Relaxed structures: GaAs/Al0.9375Ga0.0625As0.625Sb0.375 on GaAs(001)

Each layer is strained to the substrate's lattice, and an alloy is one quasirandom cell.

Bulk Al0.9375Ga0.0625As0.625Sb0.375, strained in its (001) plane (15 Al, 10 As, 1 Ga and 6 Sb atoms), relaxed in r2SCAN+rVV10:
32
Lattice="7.9917 0 0 0 7.9917 0 0 0 12.07" pbc="T T T"
Al 0 4.127 0.612
Al 3.991 3.976 0.745
Al 0 7.887 0.822
Al 3.992 7.981 0.948
Sb 1.949 4.023 2.319
Sb 6.038 4.025 2.316
As 1.956 7.943 2.328
As 6.033 7.946 2.326
Al 1.874 1.892 3.804
Al 6.114 1.894 3.804
Al 1.995 6.08 3.916
Al 5.997 6.082 3.913
Sb 3.992 1.984 5.328
As 0 6.019 5.337
As 3.997 6.029 5.336
As 0 1.969 5.354
Al 0.002 4.007 6.752
Al 0.002 7.979 6.785
Al 3.996 4.115 6.852
Al 3.996 7.893 6.887
As 1.966 4.043 8.244
As 6.029 4.036 8.24
As 1.965 7.957 8.237
As 6.029 7.956 8.235
Al 1.992 1.988 9.601
Al 6.001 1.985 9.603
Ga 1.908 6.019 9.733
Al 6.098 6.013 9.713
As 7.985 6.063 11.245
Sb 3.994 1.928 11.255
Sb 0.001 1.958 11.265
Sb 4.001 6.035 11.267

A superlattice of the two layers (23 Al, 39 As, 25 Ga and 9 Sb atoms), relaxed in r2SCAN:
96
Lattice="7.9917 0 0 0 7.9917 0 0 0 35.0534" pbc="T T T"
Ga 7.991 4.001 0.642
Ga 3.995 4.069 0.698
Ga 7.99 7.982 0.72
Ga 3.995 7.932 0.779
As 1.984 4.009 2.097
As 6.006 4.009 2.098
As 1.983 7.977 2.152
As 6.007 7.977 2.153
Ga 1.998 2.007 3.527
Ga 5.993 2.007 3.528
Ga 1.979 5.982 3.554
Ga 6.011 5.982 3.554
As 0 2.004 4.947
As 3.995 2.004 4.945
As 3.995 5.987 4.948
As 0 5.987 4.98
Ga 0 0.006 6.371
Ga 3.996 -0.001 6.363
Ga 0 3.989 6.378
Ga 3.996 3.995 6.368
As 1.999 0.002 7.787
As 5.992 0.002 7.787
As 2 3.993 7.784
As 5.992 3.993 7.784
Ga 1.999 2.002 9.201
Ga 5.993 2.002 9.201
Ga 1.998 5.989 9.199
Ga 5.993 5.989 9.199
As 0 2.007 10.615
As 3.996 2.008 10.611
As 0 5.983 10.615
As 3.996 5.984 10.615
Ga 3.996 0.004 12.002
Ga 3.996 3.992 12.047
Ga 0 7.99 12.009
Ga 0 3.995 12.052
As 2.002 0.004 13.409
As 5.99 0.004 13.409
As 2.001 3.992 13.473
As 5.99 3.991 13.473
Ga 2.01 6.026 14.846
Ga 5.981 6.026 14.846
Ga 1.997 1.965 14.864
Ga 5.995 1.965 14.864
As 0 6.05 16.242
As 0 1.948 16.29
As 3.996 1.941 16.289
As 3.996 6.042 16.289
Al 0 4.022 17.57
Al 3.996 3.989 17.603
Al 0 7.967 17.774
Al 3.996 7.99 17.805
Sb 1.983 4.014 19.225
Sb 6.009 4.013 19.226
As 1.982 7.965 19.23
As 6.01 7.966 19.231
Al 1.9 1.895 20.721
Al 6.09 1.895 20.725
Al 1.998 6.088 20.802
Al 5.996 6.088 20.801
As 0.002 1.971 22.244
As 0.001 6.022 22.222
As 3.997 6.033 22.23
Sb 3.993 1.985 22.266
Al 0.003 4.01 23.641
Al 0.003 7.98 23.676
Al 3.996 4.127 23.758
Al 3.997 7.884 23.796
As 1.963 4.045 25.139
As 6.033 4.039 25.135
As 1.962 7.955 25.136
As 6.034 7.954 25.134
Al 1.989 1.991 26.495
Al 6.003 1.988 26.497
Ga 1.907 6.016 26.63
Al 6.099 6.011 26.609
Sb 3.994 1.929 28.147
As 7.984 6.06 28.138
Sb 0.001 1.964 28.162
Sb 4.002 6.026 28.163
Al -0.001 4.132 29.58
Al 3.99 3.971 29.717
Al -0.001 7.883 29.777
Al 3.991 7.978 29.904
Sb 1.946 4.027 31.29
Sb 6.039 4.03 31.285
As 1.953 7.936 31.279
As 6.034 7.937 31.277
Al 6.129 1.883 32.749
Al 1.859 1.881 32.752
Al 1.996 6.088 32.887
Al 5.993 6.089 32.885
Sb 3.995 1.965 34.238
As 7.989 1.953 34.31
As 3.995 6.041 34.309
As 7.99 6.031 34.304
